Relaxed crystal structures

PrUP2 (P4/mmm), relaxed in r2SCAN:
{"group": "P4/mmm", "cell": {"a": 4.141, "c": 5.827}, "sites": [["Pr", "1a", 0, 0, 0], ["U", "1d", 0.5, 0.5, 0.5], ["P", "1b", 0, 0, 0.5], ["P", "1c", 0.5, 0.5, 0]]}

LuScP2 (P4/mmm), relaxed in r2SCAN:
{"group": "P4/mmm", "cell": {"a": 3.836, "c": 5.421}, "sites": [["Lu", "1a", 0, 0, 0], ["Sc", "1d", 0.5, 0.5, 0.5], ["P", "1b", 0, 0, 0.5], ["P", "1c", 0.5, 0.5, 0]]}

BeSiP2 (Cmmm), relaxed in r2SCAN:
{"group": "Cmmm", "cell": {"a": 8.657, "b": 8.982, "c": 3.606}, "sites": [["Be", "4g", 0.1747, 0, 0], ["Si", "4j", 0, 0.33, 0.5], ["P", "4i", 0, 0.1802, 0], ["P", "4h", 0.3069, 0, 0.5]]}
